Relaxed crystal structures

Cs3VSe4 (I-43m), relaxed in r2SCAN+rVV10:
{"group": "I-43m", "cell": {"a": 8.491}, "sites": [["Cs", "6b", 0, 0.5, 0.5], ["V", "2a", 0, 0, 0], ["Se", "8c", 0.1554, 0.1554, 0.1554]]}

Na3NbSe4 (I-43m), relaxed in r2SCAN+rVV10:
{"group": "I-43m", "cell": {"a": 7.388}, "sites": [["Na", "6b", 0, 0.5, 0.5], ["Nb", "2a", 0, 0, 0], ["Se", "8c", 0.1887, 0.1887, 0.1887]]}

Na3VS4 (I-43m), relaxed in r2SCAN+rVV10:
{"group": "I-43m", "cell": {"a": 6.973}, "sites": [["Na", "6b", 0, 0.5, 0.5], ["V", "2a", 0, 0, 0], ["S", "8c", 0.1788, 0.1788, 0.1788]]}

Ag3NbSe4 (I-43m), relaxed in r2SCAN+rVV10:
{"group": "I-43m", "cell": {"a": 6.999}, "sites": [["Ag", "6b", 0, 0.5, 0.5], ["Nb", "2a", 0, 0, 0], ["Se", "8c", 0.2002, 0.2002, 0.2002]]}
